Relaxed structures: Zr4VMo5Ir2

Shear strain was applied to Zr4VMo5Ir2 between [100] and [001]. The strain is the decrease of the right angle between them, in hundredths of a radian. Indices refer to the conventional cell of the ordered crystal (Amm2). On the hexagonal axes of the simpler crystal in which Mo and V aren't told apart, [001] is of the type <10-10> and [100] is of the type <0001>. Only the atoms relaxed in the strained cells.

Zr4VMo5Ir2 (Amm2), +1.2% shear strain between [100] and [001], relaxed in r2SCAN (VASP):
{"group": "Cm", "cell": {"a": 8.987, "b": 5.217, "c": 8.987, "beta": 90.69}, "sites": [["Ir", "2a", 0.495, 0.5, 0.4961], ["Ir", "2a", 0.4953, 0.5, 0.0037], ["Mo", "2a", 0.1689, 0, 0.7501], ["Mo", "4b", 0.0877, 0.2583, 0.25], ["Mo", "4b", 0.415, 0.2434, 0.75], ["V", "2a", 0.3312, 0.5, 0.2505], ["Zr", "2a", 0.1679, 0.5, 0.5573], ["Zr", "2a", 0.1681, 0.5, 0.9425], ["Zr", "2a", 0.3339, 0, 0.44], ["Zr", "2a", 0.3342, 0, 0.0598]]}

Zr4VMo5Ir2 (Amm2), +1.2% shear strain between [100] and [001], relaxed in PBEsol (VASP):
{"group": "Cm", "cell": {"a": 8.914, "b": 5.178, "c": 8.916, "beta": 90.69}, "sites": [["Ir", "2a", 0.495, 0.5, 0.4964], ["Ir", "2a", 0.4952, 0.5, 0.0034], ["Mo", "2a", 0.1691, 0, 0.7502], ["Mo", "4b", 0.0874, 0.2575, 0.2501], ["Mo", "4b", 0.4153, 0.2437, 0.7499], ["V", "2a", 0.3311, 0.5, 0.2503], ["Zr", "2a", 0.1679, 0.5, 0.557], ["Zr", "2a", 0.1681, 0.5, 0.9429], ["Zr", "2a", 0.334, 0, 0.4401], ["Zr", "2a", 0.3342, 0, 0.0597]]}

Zr4VMo5Ir2 (Amm2), +2.4% shear strain between [100] and [001], relaxed in r2SCAN (VASP):
{"group": "Cm", "cell": {"a": 8.987, "b": 5.217, "c": 8.988, "beta": 91.38}, "sites": [["Ir", "2a", 0.4949, 0.5, 0.4961], ["Ir", "2a", 0.4954, 0.5, 0.0037], ["Mo", "2a", 0.1689, 0, 0.7502], ["Mo", "4b", 0.0877, 0.2583, 0.25], ["Mo", "4b", 0.415, 0.2434, 0.7499], ["V", "2a", 0.3312, 0.5, 0.251], ["Zr", "2a", 0.1678, 0.5, 0.5572], ["Zr", "2a", 0.1682, 0.5, 0.9425], ["Zr", "2a", 0.3338, 0, 0.4399], ["Zr", "2a", 0.3343, 0, 0.0597]]}

Zr4VMo5Ir2 (Amm2), +2.4% shear strain between [100] and [001], relaxed in PBEsol (VASP):
{"group": "Cm", "cell": {"a": 8.915, "b": 5.178, "c": 8.916, "beta": 91.38}, "sites": [["Ir", "2a", 0.495, 0.5, 0.4964], ["Ir", "2a", 0.4953, 0.5, 0.0034], ["Mo", "2a", 0.1691, 0, 0.7504], ["Mo", "4b", 0.0874, 0.2575, 0.2501], ["Mo", "4b", 0.4153, 0.2437, 0.7498], ["V", "2a", 0.3311, 0.5, 0.2506], ["Zr", "2a", 0.1678, 0.5, 0.557], ["Zr", "2a", 0.1682, 0.5, 0.9428], ["Zr", "2a", 0.3338, 0, 0.4401], ["Zr", "2a", 0.3342, 0, 0.0596]]}

Zr4VMo5Ir2 (Amm2), +3.6% shear strain between [100] and [001], relaxed in r2SCAN (VASP):
{"group": "Cm", "cell": {"a": 8.988, "b": 5.217, "c": 8.989, "beta": 92.06}, "sites": [["Ir", "2a", 0.4947, 0.5, 0.496], ["Ir", "2a", 0.4955, 0.5, 0.0036], ["Mo", "2a", 0.1689, 0, 0.7503], ["Mo", "4b", 0.0877, 0.2582, 0.25], ["Mo", "4b", 0.415, 0.2434, 0.7499], ["V", "2a", 0.3313, 0.5, 0.2515], ["Zr", "2a", 0.1677, 0.5, 0.5572], ["Zr", "2a", 0.1683, 0.5, 0.9424], ["Zr", "2a", 0.3336, 0, 0.4399], ["Zr", "2a", 0.3345, 0, 0.0596]]}

Zr4VMo5Ir2 (Amm2), +3.6% shear strain between [100] and [001], relaxed in PBEsol (VASP):
{"group": "Cm", "cell": {"a": 8.915, "b": 5.178, "c": 8.917, "beta": 92.06}, "sites": [["Ir", "2a", 0.4949, 0.5, 0.4963], ["Ir", "2a", 0.4953, 0.5, 0.0033], ["Mo", "2a", 0.1691, 0, 0.7506], ["Mo", "4b", 0.0874, 0.2574, 0.2502], ["Mo", "4b", 0.4153, 0.2437, 0.7497], ["V", "2a", 0.3311, 0.5, 0.2509], ["Zr", "2a", 0.1678, 0.5, 0.5569], ["Zr", "2a", 0.1683, 0.5, 0.9428], ["Zr", "2a", 0.3337, 0, 0.44], ["Zr", "2a", 0.3343, 0, 0.0595]]}
